Relaxed surfaces of SnTi3N2 (P63/mmc)

Miller indices refer to the conventional cell with roughly a = 3.1 Å, c = 18.6 Å. A slab's termination, or an adsorbate's site, needn't be the most stable one. Unless it was free, the lattice is the bulk crystal's, which may come from another functional.

A (10-12) slab (16 N, 8 Sn and 24 Ti atoms), relaxed in r2SCAN:
48
Lattice="3.0635 0 0 0 19.3689 0 0 0 27.0353" pbc="T T F"
Ti 1.532 6.317 7.702
Sn 1.532 3.591 7.867
N 0 7.253 8.546
Ti 0 1.2 8.932
N 1.532 19.311 9.267
Ti 1.532 8.008 9.837
Ti 0 5.595 9.944
Ti 0 18.002 9.944
N 1.532 16.533 10.244
Sn 1.532 12.767 10.496
Ti 0 15.299 10.744
N 0 9.076 10.847
Sn 0 3.045 10.971
N 1.532 6.466 11.139
Ti 1.532 0.615 11.343
Ti 1.532 9.927 11.838
N 0 18.636 11.861
Ti 0 7.445 12.3
Ti 1.532 17.229 12.338
Ti 1.532 4.974 12.52
N 0 15.777 12.688
Ti 1.532 14.425 13.216
N 1.532 8.491 13.347
Sn 0 11.995 13.258
N 0 5.79 13.688
Sn 1.532 2.286 13.777
Ti 0 19.225 13.819
N 1.532 17.874 14.347
Ti 0 9.307 14.516
Ti 1.532 6.836 14.735
Ti 0 16.421 14.698
Ti 0 4.354 15.197
N 1.532 15.014 15.174
Ti 0 13.666 15.692
N 0 7.815 15.897
Sn 1.532 11.237 16.064
N 1.532 5.206 16.188
Ti 1.532 18.352 16.292
Sn 0 1.515 16.54
N 0 17.117 16.791
Ti 1.532 8.687 17.091
Ti 1.532 15.648 17.091
Ti 0 6.274 17.198
N 0 14.34 17.768
Ti 1.532 13.081 18.103
N 1.532 7.029 18.489
Sn 0 10.69 19.168
Ti 0 7.964 19.334

A (10-12) slab with O added as an adsorbate (32 N, 1 O, 16 Sn and 48 Ti atoms), relaxed in r2SCAN with the first 50 atoms held:
97
Lattice="6.127 0 0 0 19.3689 0 0 0 27.0353" pbc="T T F"
Ti 1.532 6.317 6.452
Ti 4.595 6.317 6.452
Sn 1.532 3.591 6.617
Sn 4.595 3.591 6.617
N 0 7.253 7.296
N 3.063 7.253 7.296
Ti 0 1.2 7.682
Ti 3.063 1.2 7.682
N 1.532 19.311 8.017
N 4.595 19.311 8.017
Ti 1.532 8.008 8.587
Ti 4.595 8.008 8.587
Ti 0 5.595 8.694
Ti 3.063 5.595 8.694
Ti 0 18.002 8.694
Ti 3.063 18.002 8.694
N 1.532 16.533 8.994
N 4.595 16.533 8.994
Sn 1.532 12.767 9.246
Sn 4.595 12.767 9.246
Ti 0 15.299 9.494
Ti 3.063 15.299 9.494
N 0 9.076 9.597
N 3.063 9.076 9.597
Sn 0 3.045 9.721
Sn 3.063 3.045 9.721
N 1.532 6.466 9.889
N 4.595 6.466 9.889
Ti 1.532 0.615 10.093
Ti 4.595 0.615 10.093
Ti 1.532 9.927 10.588
Ti 4.595 9.927 10.588
N 0 18.636 10.611
N 3.063 18.636 10.611
Ti 0 7.445 11.05
Ti 3.063 7.445 11.05
Ti 1.532 17.229 11.088
Ti 4.595 17.229 11.088
Ti 1.532 4.974 11.27
Ti 4.595 4.974 11.27
N 0 15.777 11.438
N 3.063 15.777 11.438
Sn 0 11.995 12.008
Sn 3.063 11.995 12.008
Ti 1.532 14.425 11.966
Ti 4.595 14.425 11.966
N 1.532 8.491 12.097
N 4.595 8.491 12.097
Sn 1.532 2.286 12.527
Sn 4.595 2.286 12.527
N 0 5.785 12.444
N 3.063 5.785 12.444
Ti 0 19.222 12.57
Ti 3.063 19.222 12.57
N 1.532 17.874 13.098
N 4.595 17.874 13.099
Ti 0.002 9.305 13.266
Ti 3.062 9.305 13.266
Ti 0 16.421 13.45
Ti 3.064 16.421 13.45
Ti 1.532 6.841 13.497
Ti 4.595 6.84 13.496
Ti 0 4.343 13.948
Ti 3.063 4.343 13.948
N 1.532 15.017 13.924
N 4.595 15.013 13.925
Ti 0.001 13.67 14.441
Ti 3.062 13.67 14.441
N 0.008 7.816 14.665
N 3.055 7.816 14.665
Sn 1.532 11.232 14.771
Sn 4.595 11.251 14.778
N 1.532 5.2 14.948
N 4.595 5.21 14.926
Ti 1.532 18.349 15.044
Ti 4.595 18.346 15.045
Sn 3.065 1.511 15.29
Sn 6.126 1.511 15.29
N 0.001 17.112 15.544
N 3.063 17.112 15.544
Ti 1.532 8.679 15.847
Ti 4.595 8.701 15.807
Ti 1.532 15.643 15.844
Ti 4.595 15.635 15.847
Ti 0.018 6.279 15.947
Ti 3.045 6.279 15.947
N 3.065 14.327 16.522
N 6.125 14.327 16.522
Ti 1.532 13.06 16.823
Ti 4.595 13.063 16.859
N 4.595 7.057 17.056
N 1.532 7.089 17.3
Sn 3.068 10.623 17.764
Sn 6.123 10.623 17.764
Ti 3.24 7.896 18.256
Ti 5.95 7.896 18.256
O 4.595 7.797 19.524
